Relaxed structures: Fm-3m K2Te(110) on P3221 SiO2(01-11)

3 cells of K2Te(110) on 4 of SiO2(01-11), with [1-1-2] along [2-1-10]; the film is strained by −2.1% and −2.9% in the plane and +2.1% along its normal. The learned potential PET-MAD placed the film on the substrate, for up to three pairs of terminations. DFT then relaxed up to 6 Å on each side of the interface, with the rest of the substrate held and the rest of the film rigid, and the same atoms of each slab alone.

The interface (42 K, 144 O, 72 Si and 21 Te atoms), relaxed in r2SCAN+rVV10:
279
Lattice="-9.748 0 0 0 -13.6808 0 0 0 51.2" pbc="T T F"
O -6.203 -8.203 6.576
O -1.329 -8.203 6.576
O -8.64 -1.363 6.576
O -3.766 -1.363 6.576
O -7.939 -10.209 7.375
O -3.065 -10.209 7.375
O -5.503 -3.368 7.375
O -0.628 -3.368 7.375
Si -7.017 -8.865 7.691
Si -2.143 -8.865 7.691
Si -9.454 -2.025 7.691
Si -4.58 -2.025 7.691
O -4.987 -12.065 7.841
O -0.113 -12.065 7.841
O -7.424 -5.225 7.841
O -2.55 -5.225 7.841
Si -8.438 -11.415 8.261
Si -3.564 -11.415 8.261
Si -6.001 -4.575 8.261
Si -1.127 -4.575 8.261
O -7.445 -12.691 8.389
O -2.571 -12.691 8.389
O -5.008 -5.851 8.389
O -0.134 -5.851 8.389
Si -5.941 -13.118 8.546
Si -1.067 -13.118 8.546
O -8.102 -7.816 8.479
O -3.228 -7.816 8.479
Si -8.378 -6.278 8.546
Si -3.504 -6.278 8.546
O -5.665 -0.976 8.479
O -0.791 -0.976 8.479
O -6.168 -9.375 9.048
O -1.294 -9.375 9.048
O -8.605 -2.534 9.048
O -3.731 -2.534 9.048
O -8.648 -10.972 9.821
O -3.774 -10.972 9.821
O -6.211 -4.132 9.821
O -1.337 -4.132 9.821
O -5.596 -12.841 10.492
O -0.722 -12.841 10.492
O -8.033 -6.001 10.492
O -3.159 -6.001 10.492
Si -6.154 -8.978 10.58
Si -1.28 -8.978 10.58
Si -8.591 -2.137 10.58
Si -3.717 -2.137 10.58
O -5.162 -7.708 10.863
O -0.288 -7.708 10.863
O -7.599 -0.868 10.863
O -2.725 -0.868 10.863
Si -9.575 -11.444 11.014
Si -4.701 -11.444 11.014
Si -7.138 -4.604 11.014
Si -2.264 -4.604 11.014
O -7.569 -8.545 11.215
O -2.695 -8.545 11.215
O -5.132 -1.704 11.215
O -0.258 -1.704 11.215
O -5.731 -10.295 11.443
O -0.857 -10.295 11.443
Si -8.588 -7.352 11.434
Si -3.714 -7.352 11.434
O -8.168 -3.454 11.443
O -3.294 -3.454 11.443
Si -6.151 -0.511 11.434
Si -1.277 -0.511 11.434
O -8.641 -11.759 12.269
O -3.767 -11.759 12.269
O -6.204 -4.918 12.269
O -1.33 -4.918 12.269
O -8.641 -7.034 13.01
O -3.767 -7.034 13.01
O -6.204 -0.194 13.01
O -1.33 -0.194 13.01
Si -8.616 -11.497 13.865
Si -3.742 -11.497 13.865
Si -6.179 -4.657 13.865
Si -1.305 -4.657 13.865
O -5.636 -8.566 14.013
O -0.762 -8.566 14.013
O -8.073 -1.726 14.013
O -3.199 -1.726 14.013
O -7.656 -10.236 14.185
O -2.782 -10.236 14.185
O -5.219 -3.396 14.185
O -0.345 -3.396 14.185
Si -9.575 -7.279 14.3
Si -4.701 -7.279 14.3
Si -7.138 -0.438 14.3
Si -2.264 -0.438 14.3
O -5.219 -11.161 14.415
O -0.345 -11.161 14.415
O -7.656 -4.321 14.415
O -2.782 -4.321 14.415
O -8.073 -12.832 14.587
O -3.199 -12.832 14.587
O -5.636 -5.992 14.587
O -0.762 -5.992 14.587
Si -6.179 -9.9 14.736
Si -1.305 -9.9 14.736
Si -8.616 -3.06 14.736
Si -3.742 -3.06 14.736
O -8.641 -7.523 15.591
O -3.767 -7.523 15.591
O -6.204 -0.683 15.591
O -1.33 -0.683 15.591
O -6.204 -9.639 16.331
O -1.33 -9.639 16.331
O -8.641 -2.799 16.331
O -3.767 -2.799 16.331
Si -8.616 -7.262 17.186
Si -3.742 -7.262 17.186
Si -6.179 -0.421 17.186
Si -1.305 -0.421 17.186
O -8.073 -11.171 17.334
O -3.199 -11.171 17.334
O -5.636 -4.33 17.334
O -0.762 -4.33 17.334
O -5.219 -12.841 17.507
O -0.345 -12.841 17.507
O -7.656 -6.001 17.507
O -2.782 -6.001 17.507
Si -7.138 -9.883 17.622
Si -2.264 -9.883 17.622
Si -9.575 -3.043 17.622
Si -4.701 -3.043 17.622
O -5.219 -6.926 17.737
O -0.345 -6.926 17.737
O -7.656 -0.085 17.737
O -2.782 -0.085 17.737
O -8.073 -8.596 17.909
O -3.199 -8.596 17.909
O -5.636 -1.756 17.909
O -0.762 -1.756 17.909
Si -8.616 -12.505 18.057
Si -3.742 -12.505 18.057
Si -6.179 -5.665 18.057
Si -1.305 -5.665 18.057
O -6.204 -10.128 18.912
O -1.33 -10.128 18.912
O -8.641 -3.287 18.912
O -3.767 -3.287 18.912
O -8.641 -12.244 19.653
O -3.767 -12.244 19.653
O -6.204 -5.403 19.653
O -1.33 -5.403 19.653
Si -6.142 -9.881 20.513
Si -1.24 -9.739 20.466
Si -8.634 -3.042 20.515
Si -3.76 -3.002 20.513
O -5.767 -0.11 20.584
O -0.814 -0.053 20.622
O -3.221 -6.924 20.668
O -5.168 -8.632 20.789
O -0.185 -8.586 20.758
O -7.907 -6.921 20.787
O -7.711 -1.756 20.814
O -2.789 -1.749 20.839
Si -9.517 -12.572 20.934
Si -4.769 -12.566 20.894
Si -2.288 -5.627 20.935
O -2.699 -9.48 21.034
Si -7.019 -5.589 21.033
O -5.244 -2.664 21.04
O -0.373 -2.682 21.034
O -7.599 -9.55 21.113
O -5.593 -11.218 21.225
O -3.219 -4.343 21.221
O -8.028 -4.34 21.253
O -0.729 -11.147 21.419
Si -3.731 -8.261 21.412
Si -6.243 -1.438 21.402
Si -1.316 -1.417 21.405
Si -8.493 -8.244 21.47
O -8.482 -12.779 22.11
O -3.932 -13.011 22.189
O -1.34 -5.891 22.191
O -6.003 -5.725 22.288
O -1.221 -1.015 22.946
O -3.765 -8.137 22.99
O -6.312 -1.242 22.992
O -8.566 -8.004 23.053
Si -1.13 -10.896 23.167
O -0.922 -9.354 23.383
O -2.64 -11.241 23.468
Si -8.423 -12.472 23.705
Si -3.653 -12.499 23.688
Si -1.163 -5.574 23.764
Si -5.855 -5.53 23.909
O -0.017 -4.445 23.874
O -0.174 -11.87 24.002
O -7.361 -11.309 23.958
O -2.958 -2.513 24.061
Si -9.669 -8.324 24.238
O -4.955 -4.233 24.296
O -5.68 -9.392 24.362
Si -1.941 -1.258 24.421
O -4.912 -11.943 24.495
Si -4.441 -8.298 24.476
O -0.772 -6.958 24.477
O -7.342 -5.32 24.508
O -2.543 -5.104 24.453
Si -7.031 -1.37 24.466
O -8.173 -0.153 24.474
O -2.971 -13.632 24.57
O -5.252 -6.849 24.635
O -7.902 -2.763 24.56
Si -6.088 -10.873 24.886
Si -8.513 -4.23 24.89
Si -3.47 -3.812 24.872
O -9.188 -8.943 25.578
O -3.435 -8.636 25.619
O -1.018 -1.326 25.658
O -6.116 -1.191 25.712
K -1.508 -10.322 26.478
K -7.136 -7.707 26.501
K -2.49 -6.664 26.871
K -4.251 -0.058 26.917
K -8.86 -0.554 27.024
Te -9.217 -4.801 27.188
K -6.437 -3.152 27.213
Te -6.612 -11.093 27.269
Te -3.278 -3.451 27.293
K -1.192 -1.655 29.713
Te -1.27 -11.667 29.823
K -4.465 -10.344 29.908
Te -4.315 -6.977 30.122
K -7.559 -5.638 30.126
K -7.721 -12.472 30.217
K -1.117 -8.208 30.248
Te -7.554 -2.14 30.245
K -4.438 -3.609 30.396
K -2.636 -12.562 33.005
Te -5.911 -11.447 33.005
K -9.184 -10.332 33.006
K -5.886 -8.002 33.005
Te -9.16 -6.887 33.005
K -2.686 -5.771 33.006
K -9.135 -3.442 33.005
Te -2.661 -2.326 33.005
K -5.935 -1.211 33.006
K -7.51 -12.562 35.941
Te -1.036 -11.447 35.941
K -4.31 -10.332 35.942
K -1.012 -8.002 35.941
Te -4.286 -6.887 35.941
K -7.56 -5.771 35.942
K -4.261 -3.442 35.941
Te -7.535 -2.326 35.941
K -1.061 -1.211 35.942
K -2.636 -12.562 38.877
Te -5.911 -11.447 38.877
K -9.184 -10.332 38.878
K -5.886 -8.002 38.877
Te -9.16 -6.887 38.877
K -2.686 -5.771 38.878
K -9.135 -3.442 38.877
Te -2.661 -2.326 38.877
K -5.935 -1.211 38.878
K -7.508 -12.56 41.764
K -4.312 -10.332 41.764
K -1.01 -8 41.764
K -7.562 -5.772 41.764
K -4.259 -3.44 41.764
K -1.063 -1.212 41.764
Te -1.039 -11.447 41.855
Te -4.288 -6.887 41.855
Te -7.538 -2.327 41.855
Te -5.913 -11.448 44.596
Te -9.163 -6.888 44.596
Te -2.664 -2.327 44.596
K -2.745 -12.641 44.672
K -9.074 -10.261 44.674
K -5.995 -8.081 44.672
K -2.575 -5.7 44.674
K -9.244 -3.52 44.672
K -5.825 -1.14 44.674

The strained slab of Fm-3m K2Te(110) alone (42 K and 21 Te atoms), relaxed in r2SCAN+rVV10:
63
Lattice="-9.748 0 0 0 -13.6808 0 0 0 30.72" pbc="T T F"
K -2.759 -12.619 6.643
K -9.084 -10.252 6.628
K -6.012 -8.067 6.644
K -2.581 -5.685 6.625
K -9.258 -3.511 6.643
K -5.83 -1.124 6.628
Te -5.919 -11.437 6.703
Te -9.17 -6.883 6.696
Te -2.665 -2.313 6.696
K -7.519 -12.544 9.541
Te -1.044 -11.431 9.459
K -4.308 -10.31 9.538
K -1.018 -7.987 9.539
Te -4.292 -6.867 9.454
K -7.567 -5.748 9.534
K -4.268 -3.427 9.535
Te -7.538 -2.307 9.455
K -1.058 -1.197 9.538
K -2.64 -12.541 12.427
Te -5.914 -11.426 12.426
K -9.188 -10.311 12.427
K -5.889 -7.981 12.427
Te -9.163 -6.866 12.426
K -2.689 -5.75 12.427
K -9.138 -3.421 12.427
Te -2.664 -2.306 12.426
K -5.938 -1.19 12.427
K -7.514 -12.541 15.363
Te -1.04 -11.426 15.362
K -4.314 -10.311 15.363
K -1.015 -7.981 15.363
Te -4.289 -6.866 15.362
K -7.563 -5.75 15.363
K -4.264 -3.421 15.363
Te -7.538 -2.306 15.362
K -1.064 -1.19 15.363
K -2.64 -12.541 18.298
Te -5.914 -11.426 18.298
K -9.188 -10.311 18.299
K -5.889 -7.981 18.298
Te -9.163 -6.866 18.298
K -2.689 -5.75 18.299
K -9.138 -3.421 18.298
Te -2.664 -2.306 18.298
K -5.938 -1.19 18.299
K -7.512 -12.539 21.185
K -4.316 -10.311 21.186
K -1.013 -7.979 21.185
K -7.565 -5.751 21.186
K -4.262 -3.419 21.185
K -1.067 -1.191 21.186
Te -1.042 -11.427 21.276
Te -4.292 -6.866 21.276
Te -7.541 -2.306 21.276
Te -5.917 -11.427 24.017
Te -9.166 -6.867 24.017
Te -2.667 -2.307 24.017
K -2.749 -12.62 24.093
K -9.077 -10.24 24.095
K -5.998 -8.06 24.093
K -2.579 -5.679 24.095
K -9.247 -3.499 24.093
K -5.828 -1.119 24.095
